Relaxed structures: P42/nmc HfO2(100) on Pmc21 AlGaN2(100) [wurtzite (11-20)]

3 cells of HfO2(100) on 2 of AlGaN2(100), with [001] along [001]; the film is strained by +1.7% and −1.2% in the plane and −0.5% along its normal. The learned potential PET-MAD placed the film on the substrate, for up to three pairs of terminations. DFT then relaxed up to 6 Å on each side of the interface, with the rest of the substrate held and the rest of the film rigid, and the same atoms of each slab alone.

The interface (24 Al, 24 Ga, 33 Hf, 48 N and 66 O atoms), relaxed in r2SCAN+rVV10:
195
Lattice="5.0877 0 0 0 10.8702 0 0 0 50.4" pbc="T T F"
N 0.616 0.947 6.644
N 3.158 4.485 6.645
N 0.616 6.382 6.644
N 3.158 9.92 6.645
Ga 2.424 0.736 6.824
Ga 4.968 4.695 6.824
Ga 2.424 6.171 6.824
Ga 4.968 10.13 6.824
Al 0.004 1.836 8.152
N 3.204 1.845 8.177
N 0.656 3.588 8.178
Al 2.545 3.597 8.151
Al 0.004 7.271 8.152
N 3.204 7.28 8.177
N 0.656 9.024 8.178
Al 2.545 9.032 8.151
Ga 2.541 0.906 9.777
N 0.579 0.953 9.754
N 3.122 4.481 9.753
Ga 5.083 4.528 9.778
Ga 2.541 6.341 9.777
N 0.579 6.388 9.754
N 3.122 9.916 9.753
Ga 5.083 9.963 9.778
Al 5.086 1.818 11.329
N 3.194 1.85 11.327
N 0.649 3.585 11.328
Al 2.541 3.617 11.329
N 3.194 7.285 11.327
Al 5.086 7.253 11.329
N 0.649 9.02 11.328
Al 2.541 9.052 11.329
N 0.58 0.944 12.897
Ga 2.542 0.915 12.897
N 3.124 4.491 12.897
Ga 5.086 4.52 12.897
N 0.58 6.379 12.897
Ga 2.542 6.35 12.897
N 3.124 9.926 12.897
Ga 5.086 9.955 12.897
Al 0 1.816 14.467
N 3.199 1.854 14.467
N 0.655 3.581 14.467
Al 2.544 3.619 14.467
Al 0 7.251 14.467
N 3.199 7.289 14.467
N 0.655 9.017 14.467
Al 2.544 9.054 14.467
N 0.58 0.944 16.038
Ga 2.542 0.915 16.038
N 3.124 4.491 16.038
Ga 5.086 4.52 16.038
N 0.58 6.379 16.038
Ga 2.542 6.35 16.038
N 3.124 9.926 16.038
Ga 5.086 9.955 16.038
Al 0 1.816 17.609
N 3.199 1.854 17.609
N 0.655 3.581 17.609
Al 2.544 3.619 17.609
Al 0 7.251 17.609
N 3.199 7.289 17.609
N 0.655 9.017 17.609
Al 2.544 9.054 17.609
N 0.589 0.931 19.151
Ga 2.546 0.906 19.191
N 3.126 4.492 19.175
Ga 5.083 4.524 19.167
N 0.589 6.377 19.16
Ga 2.546 6.352 19.183
N 3.127 9.916 19.218
Ga 0.001 9.954 19.181
Al 0.003 1.82 20.692
N 0.642 3.587 20.719
Al 2.534 3.591 20.735
Al 0.009 7.258 20.709
N 3.199 1.808 20.783
N 3.209 7.298 20.754
N 0.654 9.027 20.766
Al 2.548 9.057 20.818
N 0.629 0.899 22.208
N 3.103 4.492 22.272
Ga 5.053 4.538 22.312
Ga 2.568 6.31 22.311
N 0.622 6.405 22.256
Ga 5.076 9.965 22.323
Ga 2.578 0.899 22.443
N 3.103 9.85 22.531
Al 0.048 1.886 23.615
Al 0.021 7.381 23.709
N 0.585 3.59 23.81
Al 2.395 3.66 23.801
N 3.279 2.009 23.889
N 3.304 7.037 23.934
Al 2.417 8.714 24.046
N 0.562 9.155 23.974
O 0.377 1.082 25.232
O 0.655 6.867 25.285
O 2.813 4.299 25.479
Hf 4.544 10.156 25.622
O 2.917 8.897 25.784
Hf 4.104 5.972 25.854
Hf 4.021 2.53 25.968
O 3.168 0.658 26.3
O 0.015 4.296 26.454
O 0.281 9.758 27.347
O 2.798 6.285 27.403
Hf 1.618 4.574 27.538
O 0.128 2.135 27.681
O 2.688 2.784 27.653
O 0.278 6.447 27.727
Hf 1.773 8.129 27.668
Hf 1.81 0.848 27.792
O 2.618 9.859 28.191
O 3.204 0.927 29.445
Hf 4.255 2.687 29.416
O 0.688 4.359 29.359
O 3.232 4.503 29.435
Hf 4.299 6.243 29.445
O 3.188 7.919 29.391
O 0.654 8.203 29.44
Hf 4.269 9.868 29.428
O 0.648 0.601 29.501
Hf 1.729 0.8 31.216
O 0.209 2.613 31.215
O 2.743 2.613 31.217
Hf 1.729 4.424 31.216
O 0.209 6.237 31.215
O 2.743 6.236 31.217
Hf 1.729 8.047 31.216
O 0.209 9.86 31.215
O 2.743 9.859 31.217
O 0.69 0.793 32.989
O 3.245 0.796 32.989
Hf 4.258 2.609 32.989
O 0.69 4.416 32.989
O 3.245 4.42 32.989
Hf 4.258 6.232 32.989
O 0.69 8.039 32.989
O 3.245 8.043 32.989
Hf 4.258 9.856 32.989
Hf 1.729 0.8 34.761
O 0.209 2.613 34.761
O 2.743 2.613 34.763
Hf 1.729 4.424 34.761
O 0.209 6.237 34.761
O 2.743 6.236 34.763
Hf 1.729 8.047 34.761
O 0.209 9.86 34.761
O 2.743 9.859 34.763
O 0.69 0.793 36.534
O 3.245 0.796 36.535
Hf 4.258 2.609 36.534
O 0.69 4.416 36.534
O 3.245 4.42 36.535
Hf 4.258 6.232 36.534
O 0.69 8.039 36.534
O 3.245 8.043 36.535
Hf 4.258 9.856 36.534
Hf 1.729 0.8 38.307
O 0.209 2.613 38.307
O 2.743 2.613 38.308
Hf 1.729 4.424 38.307
O 0.209 6.237 38.307
O 2.743 6.236 38.308
Hf 1.729 8.047 38.307
O 0.209 9.86 38.307
O 2.743 9.859 38.308
O 3.28 0.802 39.975
Hf 4.209 2.615 39.983
O 3.28 4.425 39.975
Hf 4.209 6.238 39.983
O 3.28 8.049 39.975
Hf 4.209 9.862 39.983
O 0.72 0.8 40.13
O 0.72 4.423 40.13
O 0.72 8.046 40.13
O 0.013 2.612 41.884
O 2.516 2.613 41.904
O 0.013 6.235 41.884
O 2.516 6.236 41.904
O 0.013 9.859 41.884
O 2.516 9.859 41.904
Hf 1.348 0.8 42.145
Hf 1.348 4.423 42.145
Hf 1.348 8.047 42.145
Hf 3.844 2.614 43.433
Hf 3.844 6.237 43.433
Hf 3.844 9.861 43.433
O 0.046 0.8 43.694
O 2.728 0.801 43.746
O 0.046 4.423 43.694
O 2.728 4.425 43.746
O 0.046 8.047 43.694
O 2.728 8.048 43.746

The strained slab of P42/nmc HfO2(100) alone (33 Hf and 66 O atoms), relaxed in r2SCAN+rVV10:
99
Lattice="5.0877 0 0 0 10.8702 0 0 0 32" pbc="T T F"
O 2.725 0.793 7.034
O 2.725 4.414 7.034
O 2.725 8.039 7.034
O 0.044 0.79 7.078
O 0.044 4.417 7.078
O 0.045 8.039 7.078
Hf 3.845 2.604 7.341
Hf 3.847 6.227 7.341
Hf 3.847 9.851 7.341
Hf 1.352 0.792 8.625
Hf 1.352 4.416 8.626
Hf 1.353 8.039 8.625
O 0.024 2.604 8.877
O 2.526 2.604 8.873
O 0.024 6.228 8.879
O 2.526 6.227 8.872
O 0.024 9.85 8.878
O 2.526 9.851 8.872
O 0.711 0.792 10.637
O 0.71 4.415 10.637
O 0.711 8.039 10.637
O 3.273 0.792 10.786
Hf 4.206 2.604 10.775
O 3.274 4.416 10.787
Hf 4.206 6.228 10.775
O 3.272 8.039 10.785
Hf 4.206 9.851 10.775
Hf 1.73 0.792 12.455
O 0.21 2.605 12.454
O 2.743 2.604 12.456
Hf 1.73 4.415 12.455
O 0.21 6.228 12.454
O 2.743 6.228 12.456
Hf 1.73 8.039 12.455
O 0.21 9.852 12.454
O 2.743 9.851 12.456
O 0.69 0.784 14.227
O 3.245 0.788 14.228
Hf 4.259 2.601 14.228
O 0.69 4.408 14.227
O 3.245 4.411 14.228
Hf 4.259 6.224 14.228
O 0.69 8.031 14.227
O 3.245 8.034 14.228
Hf 4.259 9.847 14.228
Hf 1.73 0.792 16
O 0.21 2.605 16
O 2.743 2.604 16.002
Hf 1.73 4.415 16
O 0.21 6.228 16
O 2.743 6.228 16.002
Hf 1.73 8.039 16
O 0.21 9.852 16
O 2.743 9.851 16.002
O 0.69 0.784 17.773
O 3.245 0.788 17.774
Hf 4.259 2.601 17.773
O 0.69 4.408 17.773
O 3.245 4.411 17.774
Hf 4.259 6.224 17.773
O 0.69 8.031 17.773
O 3.245 8.034 17.774
Hf 4.259 9.847 17.773
Hf 1.73 0.792 19.546
O 0.21 2.605 19.546
O 2.743 2.604 19.547
Hf 1.73 4.415 19.546
O 0.21 6.228 19.546
O 2.743 6.228 19.547
Hf 1.73 8.039 19.546
O 0.21 9.852 19.546
O 2.743 9.851 19.547
O 3.281 0.793 21.214
Hf 4.209 2.606 21.222
O 3.281 4.417 21.214
Hf 4.209 6.23 21.222
O 3.281 8.04 21.214
Hf 4.209 9.853 21.222
O 0.72 0.791 21.369
O 0.72 4.415 21.369
O 0.72 8.038 21.369
O 0.014 2.603 23.123
O 2.517 2.604 23.143
O 0.014 6.227 23.123
O 2.517 6.228 23.143
O 0.014 9.85 23.123
O 2.517 9.851 23.143
Hf 1.349 0.792 23.384
Hf 1.349 4.415 23.384
Hf 1.349 8.038 23.384
Hf 3.845 2.606 24.672
Hf 3.845 6.229 24.672
Hf 3.845 9.852 24.672
O 0.047 0.791 24.933
O 0.047 4.415 24.933
O 0.047 8.038 24.933
O 2.728 0.793 24.985
O 2.728 4.416 24.985
O 2.728 8.04 24.985

The interface (24 Al, 24 Ga, 33 Hf, 48 N and 66 O atoms), relaxed in r2SCAN+rVV10:
195
Lattice="5.0877 0 0 0 10.8702 0 0 0 50.4" pbc="T T F"
N 3.234 1.844 6.566
N 0.689 3.591 6.567
N 3.234 7.279 6.566
N 0.689 9.027 6.567
Al 4.994 1.993 6.778
Al 2.449 3.441 6.782
Al 4.994 7.428 6.778
Al 2.449 8.876 6.782
N 0.597 0.937 8.135
Ga 2.554 0.9 8.083
Ga 0.01 4.534 8.084
N 3.14 4.497 8.136
Ga 2.554 6.335 8.083
N 0.597 6.372 8.135
N 3.14 9.932 8.136
Ga 0.01 9.969 8.084
Al 0.003 1.819 9.725
N 3.195 1.842 9.701
N 0.65 3.593 9.701
Al 2.546 3.615 9.726
Al 0.003 7.254 9.725
N 3.195 7.277 9.701
N 0.65 9.028 9.701
Al 2.546 9.05 9.726
N 0.588 0.94 11.278
Ga 2.547 0.913 11.275
Ga 0.003 4.521 11.275
N 3.132 4.494 11.279
Ga 2.547 6.348 11.275
N 0.588 6.375 11.278
N 3.132 9.929 11.279
Ga 0.003 9.956 11.275
Al 0 1.816 12.843
N 3.199 1.854 12.843
N 0.655 3.581 12.843
Al 2.544 3.619 12.843
Al 0 7.251 12.843
N 3.199 7.289 12.843
N 0.655 9.017 12.843
Al 2.544 9.054 12.843
N 0.58 0.944 14.414
Ga 2.542 0.915 14.414
N 3.124 4.491 14.414
Ga 5.086 4.52 14.414
N 0.58 6.379 14.414
Ga 2.542 6.35 14.414
N 3.124 9.926 14.414
Ga 5.086 9.955 14.414
Al 0 1.816 15.985
N 3.199 1.854 15.985
N 0.655 3.581 15.985
Al 2.544 3.619 15.985
Al 0 7.251 15.985
N 3.199 7.289 15.985
N 0.655 9.017 15.985
Al 2.544 9.054 15.985
N 0.58 0.944 17.556
Ga 2.542 0.915 17.556
N 3.124 4.491 17.556
Ga 5.086 4.52 17.556
N 0.58 6.379 17.556
Ga 2.542 6.35 17.556
N 3.124 9.926 17.556
Ga 5.086 9.955 17.556
Al 0 1.81 19.138
N 3.197 1.85 19.131
N 0.66 3.577 19.115
Al 2.551 3.615 19.136
N 3.192 7.281 19.136
Al 5.083 7.259 19.113
N 0.655 9.021 19.11
Al 2.544 9.056 19.127
Ga 5.082 4.509 20.641
Ga 2.545 0.914 20.718
N 0.582 0.977 20.726
N 3.125 4.494 20.722
N 0.572 6.364 20.674
Ga 2.534 6.362 20.719
N 3.142 9.929 20.671
Ga 0.001 9.998 20.653
Al 5.07 7.332 22.193
N 0.72 9.017 22.151
N 3.178 1.86 22.285
N 0.674 3.587 22.287
Al 2.567 3.594 22.317
N 3.18 7.278 22.322
Al 2.597 9.091 22.308
Al 5.06 1.781 22.369
Ga 4.997 4.879 23.406
Ga 0.053 9.903 23.66
N 3.248 10.033 23.746
Ga 2.44 0.892 23.829
N 0.509 6.564 23.781
N 0.541 0.858 23.893
N 3.227 4.45 23.883
Ga 2.399 6.304 23.872
O 3.098 1.813 25.386
O 0.544 9.28 25.458
O 2.708 6.591 25.656
Hf 4.087 3.702 25.842
Hf 4.494 0.35 25.984
Hf 4.449 7.554 26.037
O 0.359 2.331 26.242
O 0.081 5.445 26.248
O 3.42 9.413 26.426
O 3.076 3.902 27.482
O 0.764 0.174 27.582
O 0.679 7.646 27.633
Hf 1.887 9.312 27.601
O 3.318 0.702 27.737
Hf 1.65 5.748 27.715
Hf 1.667 2.12 27.848
O 3.223 7.369 27.853
O 0.776 3.953 28.202
O 2.764 9.453 29.445
Hf 4.265 0.294 29.524
O 0.281 2.006 29.483
Hf 4.26 3.979 29.505
O 2.76 5.572 29.513
O 0.232 5.884 29.502
Hf 4.289 7.622 29.55
O 2.828 2.279 29.581
O 0.215 9.389 29.575
O 0.709 0.334 31.302
O 3.242 0.334 31.3
Hf 1.722 2.145 31.3
O 0.709 3.957 31.302
O 3.242 3.958 31.3
Hf 1.722 5.768 31.3
O 0.709 7.58 31.302
O 3.242 7.581 31.3
Hf 1.722 9.392 31.3
Hf 4.281 0.33 33.074
O 0.207 2.14 33.074
O 2.762 2.137 33.073
Hf 4.281 3.953 33.074
O 0.207 5.764 33.074
O 2.762 5.76 33.073
Hf 4.281 7.577 33.074
O 0.207 9.387 33.074
O 2.762 9.384 33.073
O 0.709 0.334 34.847
O 3.242 0.334 34.846
Hf 1.722 2.145 34.846
O 0.709 3.957 34.847
O 3.242 3.958 34.846
Hf 1.722 5.768 34.846
O 0.709 7.58 34.847
O 3.242 7.581 34.846
Hf 1.722 9.392 34.846
Hf 4.281 0.33 36.619
O 0.207 2.14 36.62
O 2.762 2.137 36.619
Hf 4.281 3.953 36.619
O 0.207 5.764 36.62
O 2.762 5.76 36.619
Hf 4.281 7.577 36.619
O 0.207 9.387 36.62
O 2.762 9.384 36.619
O 0.709 0.334 38.393
O 3.242 0.334 38.392
Hf 1.722 2.145 38.392
O 0.709 3.957 38.393
O 3.242 3.958 38.392
Hf 1.722 5.768 38.392
O 0.709 7.58 38.393
O 3.242 7.581 38.392
Hf 1.722 9.392 38.392
Hf 4.33 0.336 40.068
O 0.171 2.146 40.06
Hf 4.33 3.959 40.068
O 0.171 5.77 40.06
Hf 4.33 7.582 40.068
O 0.171 9.393 40.06
O 2.731 2.144 40.215
O 2.731 5.767 40.215
O 2.731 9.391 40.215
O 0.935 0.334 41.988
O 3.438 0.333 41.969
O 0.935 3.957 41.988
O 3.438 3.956 41.969
O 0.935 7.58 41.988
O 3.438 7.58 41.969
Hf 2.103 2.144 42.23
Hf 2.103 5.768 42.23
Hf 2.103 9.391 42.23
Hf 4.695 0.335 43.518
Hf 4.695 3.958 43.518
Hf 4.695 7.582 43.518
O 0.723 2.146 43.831
O 3.405 2.144 43.778
O 0.723 5.769 43.831
O 3.405 5.768 43.778
O 0.723 9.392 43.831
O 3.405 9.391 43.778
